Relaxed structures: Fm-3m NaCl(100) on I-42d CuInSe2(110)

6 cells of NaCl(100) on 2 of CuInSe2(110), with [011] along [1-10]; the film is strained by +4.2% and −1.4% in the plane and −0.4% along its normal. The learned potential PET-MAD placed the film on the substrate, for up to three pairs of terminations. DFT then relaxed up to 6 Å on each side of the interface, with the rest of the substrate held and the rest of the film rigid, and the same atoms of each slab alone.

The strained slab of Fm-3m NaCl(100) alone (42 Cl and 42 Na atoms), relaxed in r2SCAN+rVV10:
84
Lattice="4.7131 6.689 0 -9.4933 6.689 0 0 0 30.24" pbc="T T F"
Cl -1.35 0.961 6.778
Cl -4.515 3.191 6.78
Cl 1.006 4.306 6.787
Cl -7.671 5.431 6.777
Cl -2.159 6.536 6.777
Cl -5.315 8.774 6.784
Na -1.755 3.752 6.882
Na -4.916 5.983 6.883
Na 0.602 7.094 6.884
Na -8.08 8.217 6.882
Na -2.553 9.332 6.88
Na -5.722 11.556 6.881
Na -1.35 0.96 9.564
Na -4.517 3.197 9.567
Cl -1.756 3.747 9.602
Na 0.998 4.307 9.568
Na -7.672 5.427 9.564
Cl -4.915 5.979 9.6
Na -2.16 6.54 9.564
Cl 0.598 7.094 9.601
Cl -8.083 8.206 9.6
Na -5.323 8.773 9.558
Cl -2.562 9.328 9.596
Cl -5.732 11.549 9.601
Cl -1.351 0.959 12.354
Cl -4.516 3.189 12.354
Na -1.755 3.746 12.354
Cl 1.006 4.304 12.354
Cl -7.68 5.419 12.354
Na -4.92 5.976 12.354
Cl -2.159 6.534 12.354
Na 0.601 7.091 12.354
Na -8.084 8.206 12.354
Cl -5.323 8.763 12.354
Na -2.563 9.321 12.354
Na -5.727 11.55 12.354
Na -1.351 0.959 15.119
Na -4.516 3.189 15.119
Cl -1.755 3.746 15.119
Na 1.006 4.304 15.119
Na -7.68 5.419 15.119
Cl -4.92 5.976 15.119
Na -2.159 6.534 15.119
Cl 0.601 7.091 15.119
Cl -8.084 8.206 15.119
Na -5.323 8.763 15.119
Cl -2.563 9.321 15.119
Cl -5.727 11.55 15.119
Cl -1.351 0.959 17.884
Cl -4.516 3.189 17.884
Na -1.755 3.746 17.884
Cl 1.006 4.304 17.884
Cl -7.68 5.419 17.884
Na -4.92 5.976 17.884
Cl -2.159 6.534 17.884
Na 0.601 7.091 17.884
Na -8.084 8.206 17.884
Cl -5.323 8.763 17.884
Na -2.563 9.321 17.884
Na -5.727 11.55 17.884
Cl -1.754 3.747 20.637
Cl -4.919 5.977 20.637
Cl 0.602 7.092 20.637
Cl -8.083 8.207 20.637
Cl -2.562 9.321 20.637
Cl -5.726 11.551 20.637
Na -1.34 0.967 20.667
Na -4.504 3.197 20.667
Na 1.017 4.312 20.667
Na -7.668 5.426 20.667
Na -2.147 6.541 20.667
Na -5.312 8.771 20.667
Na -1.753 3.749 23.361
Na -4.917 5.979 23.361
Na 0.604 7.093 23.361
Na -8.082 8.208 23.361
Na -2.561 9.323 23.361
Na -5.725 11.553 23.361
Cl -1.35 0.96 23.463
Cl -4.514 3.189 23.463
Cl 1.007 4.304 23.463
Cl -7.679 5.419 23.463
Cl -2.158 6.534 23.463
Cl -5.322 8.764 23.463
